Tetragonal Sc2FeAl4Ga2 from first principles

Sc2FeAl4Ga2 was modelled from Sc2FeAl4Si2 (I4/mmm; itself a constructed crystal) by replacing Si by Ga.

Our DFT code relaxed the cell in r2SCAN, with our DFT code's soft PAW datasets, plane waves to 500 eV, Gaussian smearing of 0.1 eV. A copy was also relaxed with the hybrid HSE06 (our DFT code), PBEsol (our DFT code) and the machine-learned potential SevenNet-l3i5.

Computing times, on virtual CPUs of a shared AMD EPYC server
Method | k-points | One run
r2SCAN (our DFT code) | 7×7×7 | 47 s on 1 CPU
PBEsol (our DFT code) | 7×7×7 | 32 s on 1 CPU
revTPSS (VASP) | 7×7×7 | not given
MS-PBEl (VASP) | 7×7×7 | not given
HSE06 (our DFT code) | 7×7×7 | 70 s on 6 CPUs
HSEsol (our DFT code) | 7×7×7 | 73 s on 6 CPUs
SevenNet-l3i5 | n/a | under 1 s on 1 CPU
PBEsol+DMFT (w2dynamics) | 8×8×8 | not given
One run is the wall time to compute the 9-atom cell from scratch, at fixed geometry with those k-points, plus any analysis of its bands, orbitals and charges, which differs between methods. DMFT's k-points and times are for primitive cells, which can have fewer atoms, and one run covers its bands and all the iterations of its loop.

The properties listed below are for a state with no moment on Fe. HSE06 tends to make a metal's bands too wide and its moments too large, so a GGA is often nearer to measurement. The density of states is a broadened average over interpolated bands, and can be 20% or more from the value at the Fermi level itself.

Tetragonal, I4/mmm (No. 139), with a = 4.037 Å, c = 18.955 Å
Al 8g (0, 1/2, 0.0691)
Ga 4e (0, 0, 0.3327)
Sc 4e (0, 0, 0.1818)
Fe 2a (0, 0, 0)

Property | r2SCAN | HSE06 | PBEsol | SevenNet-l3i5
Formation energy (eV/atom) | −0.444 | −0.346 | −0.474 | −0.504
Volume per atom (Å³) | 17.16 | 17.15 | 16.92 | 17.21
Bulk modulus (GPa) | 95 | 95 | 95 | 94
Density of states at E_F (states/eV per atom) | 0.47 | 0.33 | 0.51 | n/a
Shear modulus (GPa) | 56 | 54 | 49 | 29
Debye temperature from elasticity (K) | 465 | 461 | 438 | 342
Highest phonon at Γ (cm⁻¹) | n/a | n/a | 381 | 361

It has no band gap in r2SCAN, and the states at the Fermi level are mainly Sc d, Fe d and Al p. It has none in HSE06 or HSEsol either. Dynamical mean-field theory (PBEsol+DMFT in w2dynamics; U = 6.6 eV and J = 0.82 eV on Fe d) describes the paramagnet at 600 K. Such results depend on U and J. The paramagnet is a Fermi liquid. It has a mass enhancement of 1.2 and no large unscreened d moment.

At 0 K, PBEsol finds no imaginary vibration at the zone centre.